Relaxed structures from a DFT study of the 180° domain wall on (10-10) in wurtzite Al0.917Lu0.083N

They can include metastable forms and reference structures, such as a clean host or a free molecule. Learned potentials proposed many of the starting structures, and made any amorphous part.

The alloy with the wall at one place (Al99Lu9N108), relaxed in r2SCAN+rVV10:
216
Lattice="10.0374 0 0 0 9.4623 0 0.0685 1.5749 24.6371" pbc="T T T"
N 2.648 8.558 0.925
N 7.706 8.581 0.924
Lu 9.926 8.583 0.92
N 2.779 2.301 0.971
Al 4.7 2.294 0.962
N 7.792 2.278 0.981
Al 9.722 2.313 0.987
Al 4.734 5.408 0.974
N 7.81 5.422 0.957
Al 9.729 5.386 0.987
Al 4.677 8.579 0.959
N 2.843 5.426 1.137
Al 2.233 0.724 1.846
N 5.279 0.712 1.786
Al 7.178 0.695 1.806
N 5.327 3.843 1.843
Al 7.211 3.85 1.831
N 5.285 6.995 1.812
Al 7.195 7.007 1.816
N 0.281 3.85 1.863
Al 2.19 3.866 1.876
Al 2.233 6.957 1.943
N 0.363 0.901 1.98
N 0.363 6.802 1.972
N 2.891 0.494 3.575
Al 4.761 0.659 3.595
N 7.772 0.709 3.63
N 7.769 3.862 3.642
N 2.863 3.992 3.62
Al 4.721 6.987 3.629
N 7.83 6.98 3.632
Al 9.664 0.741 3.694
Al 4.739 3.885 3.656
Al 9.676 3.863 3.676
Al 9.723 6.949 3.703
N 2.815 7.012 3.734
N 5.413 8.557 4.354
Al 7.219 5.429 4.55
Al 7.272 8.568 4.507
Lu 2.257 2.238 4.616
N 0.103 2.3 4.619
N 5.239 2.261 4.585
Al 7.205 2.284 4.552
N 0.292 5.399 4.608
Al 2.209 5.449 4.585
N 5.317 5.442 4.581
Al 2.149 8.548 4.564
N 0.226 8.588 4.551
N 7.834 5.397 6.334
N 7.776 2.314 6.358
Al 9.668 2.304 6.425
N 2.794 5.425 6.396
Al 4.715 5.392 6.403
Al 9.729 5.406 6.396
N 2.611 8.603 6.405
Lu 4.779 8.588 6.386
N 7.755 8.585 6.389
Al 9.72 8.589 6.396
Al 4.753 2.317 6.477
N 2.871 2.275 6.651
N 0.253 0.72 7.296
Al 7.26 0.775 7.296
N 0.287 3.855 7.323
N 5.325 3.878 7.32
Al 7.22 3.871 7.285
Al 7.262 6.922 7.275
N 0.257 6.994 7.28
Al 2.15 6.988 7.283
Al 2.153 0.703 7.378
N 5.388 0.86 7.443
Al 2.206 3.88 7.358
N 5.375 6.825 7.409
N 7.915 0.891 9.033
N 7.905 6.819 9.016
Al 9.775 0.757 9.121
N 2.812 3.906 9.126
Al 4.716 3.871 9.125
N 7.821 3.863 9.087
Al 9.728 3.865 9.127
N 2.751 6.984 9.079
Al 4.669 6.957 9.145
Al 9.768 6.952 9.101
N 2.74 0.697 9.184
Al 4.666 0.746 9.172
N 0.31 2.313 10.041
Al 2.213 2.35 10.008
N 5.314 2.305 10.034
Al 7.218 2.334 9.983
N 0.316 5.416 10.038
Al 2.213 5.433 10.047
Al 7.218 5.387 9.993
Al 2.185 8.534 10.013
N 0.207 8.579 10.042
N 5.16 8.578 10.008
Lu 7.311 8.583 10.031
N 5.302 5.422 10.065
N 2.884 2.491 11.741
Al 4.756 2.35 11.829
N 7.777 2.306 11.797
Al 9.689 2.304 11.83
N 7.826 5.42 11.785
Al 9.735 5.429 11.832
N 2.835 8.392 11.759
Al 4.712 8.53 11.842
N 2.81 5.435 11.853
Al 4.716 5.424 11.864
Al 9.72 8.577 11.918
N 7.83 8.58 12.116
N 0.278 3.859 12.749
Al 2.195 3.904 12.735
Al 7.239 3.877 12.735
N 0.318 6.989 12.74
Al 2.21 6.957 12.747
N 0.162 10.197 12.744
Lu 2.299 10.186 12.746
N 5.341 3.878 12.766
Al 7.224 6.923 12.77
N 5.315 6.986 12.774
N 5.223 10.174 12.751
Al 7.204 10.237 12.778
N 7.855 0.957 14.517
N 7.837 3.868 14.538
N 7.922 6.742 14.472
Al 9.779 6.927 14.541
N 2.806 3.862 14.551
Al 4.702 3.864 14.551
Al 9.732 3.853 14.575
N 2.776 7.004 14.583
Al 4.693 6.997 14.591
Al 4.712 10.169 14.629
Al 9.726 10.258 14.571
N 2.841 10.163 14.804
N 5.25 2.305 15.441
Al 7.172 2.39 15.424
N 5.304 5.41 15.431
Lu 7.428 8.547 15.433
N 5.23 8.581 15.443
N 0.331 2.312 15.467
Al 2.255 2.317 15.5
N 0.31 5.402 15.452
Al 2.218 5.413 15.457
Al 7.237 5.364 15.458
N 0.171 8.587 15.45
Al 2.209 8.569 15.499
Al 5.33 2.337 17.344
N 7.222 2.488 17.273
Al 0.368 5.409 17.342
Al 5.373 5.422 17.315
Al 5.309 8.56 17.323
Al 0.428 2.306 17.361
N 2.354 2.314 17.373
N 2.275 5.402 17.354
N 7.312 5.445 17.374
Al 0.386 8.583 17.373
N 2.284 8.58 17.374
N 7.189 8.408 17.529
N 4.667 6.978 18.025
Al 2.897 3.871 18.247
Al 7.896 3.905 18.244
N 9.803 3.855 18.231
Al 2.827 6.982 18.195
N 9.856 6.99 18.228
Al 2.892 10.18 18.22
N 9.971 10.182 18.232
N 4.787 3.89 18.276
Al 7.955 6.94 18.301
N 4.839 10.175 18.266
Lu 7.825 10.222 18.329
Al 0.38 3.847 20.036
N 2.275 3.824 20.025
N 2.318 10.206 20.027
Al 5.397 3.819 20.101
N 7.319 3.839 20.086
Al 0.389 6.985 20.059
N 2.351 6.994 20.082
Lu 5.333 7.009 20.059
N 7.49 6.97 20.136
Al 0.428 10.184 20.061
Al 5.348 10.204 20.172
N 7.228 10.165 20.366
N 9.822 2.297 20.933
N 9.845 8.582 20.895
Al 2.886 2.294 20.969
N 4.781 2.302 21.015
Al 2.86 5.336 20.968
Al 7.959 5.391 21.008
N 9.853 5.403 20.963
Al 7.945 8.568 21.042
Al 2.85 8.663 20.951
Al 7.906 2.298 21.065
N 4.748 5.257 21.105
N 4.717 8.739 21.122
Al 0.396 2.298 22.738
N 2.211 5.207 22.705
Al 0.343 8.631 22.697
N 2.193 8.799 22.677
N 2.299 2.283 22.794
Al 5.399 2.29 22.831
Al 0.358 5.352 22.78
N 7.369 5.407 22.828
N 7.339 8.549 22.845
N 7.288 2.313 22.855
Al 5.447 5.388 22.857
Al 5.434 8.603 22.868
N 9.751 10.189 23.439
Al 2.9 10.201 23.644
Al 2.91 3.809 23.688
N 4.838 3.843 23.724
Al 7.92 3.839 23.732
N 9.835 3.816 23.707
Lu 2.727 7.013 23.674
N 4.944 6.99 23.717
Al 7.935 6.991 23.706
N 9.949 7.008 23.679
N 4.823 10.175 23.72
Al 7.872 10.172 23.661
